Relaxed structures from a DFT study of gaseous Mg(tBu)Cl; name: (tert-butyl)chloromagnesium

They can include metastable forms and fragments. An ion may have rearranged or come apart. Learned potentials proposed many of the starting structures.

The neutral form of Mg(tBu)Cl (4 C, 1 Cl, 9 H and 1 Mg atoms, singlet), relaxed in ωB97X-D3(BJ):
15
pbc="F F F"
Mg 1.332 1.687 -0.377
C 0.821 -1.256 -0.175
C 0.053 0.066 -0.02
C -0.505 0.155 1.41
C -1.119 0.083 -1.015
H 1.226 -1.391 -1.194
H 0.155 -2.122 0.021
H 1.665 -1.339 0.532
H -1.091 1.076 1.578
H -1.184 -0.697 1.62
H 0.29 0.123 2.176
H -0.782 -0.004 -2.063
H -1.726 1.002 -0.936
H -1.805 -0.769 -0.829
Cl 2.673 3.387 -0.728

The cation of Mg(tBu)Cl (4 C, 1 Cl, 9 H and 1 Mg atoms, charge +1, doublet), relaxed in ωB97X-D3(BJ):
15
pbc="F F F"
Mg 0.867 1.73 -0.265
C 0.743 -1.592 -0.12
C 0.026 -0.288 0.003
C -0.282 0.244 1.388
C -0.876 0.156 -1.13
H 1.142 -1.754 -1.133
H 0.029 -2.417 0.077
H 1.554 -1.692 0.617
H -0.584 1.316 1.431
H -1.178 -0.278 1.783
H 0.531 0.066 2.109
H -0.467 -0.082 -2.125
H -1.182 1.227 -1.106
H -1.845 -0.377 -1.049
Cl 1.522 3.742 -0.481

The anion of Mg(tBu)Cl (4 C, 1 Cl, 9 H and 1 Mg atoms, charge -1, doublet), relaxed in ωB97X-D3(BJ):
15
pbc="F F F"
Mg 1.822 1.37 -0.499
C 0.641 -1.52 -0.114
C 0.235 -0.048 -0.06
C -0.287 0.281 1.342
C -0.888 0.204 -1.071
H 1.017 -1.809 -1.113
H -0.217 -2.196 0.12
H 1.444 -1.755 0.609
H -0.596 1.338 1.429
H -1.174 -0.343 1.61
H 0.475 0.098 2.123
H -0.576 -0.034 -2.105
H -1.22 1.258 -1.063
H -1.787 -0.424 -0.856
Cl 1.111 3.578 -0.351
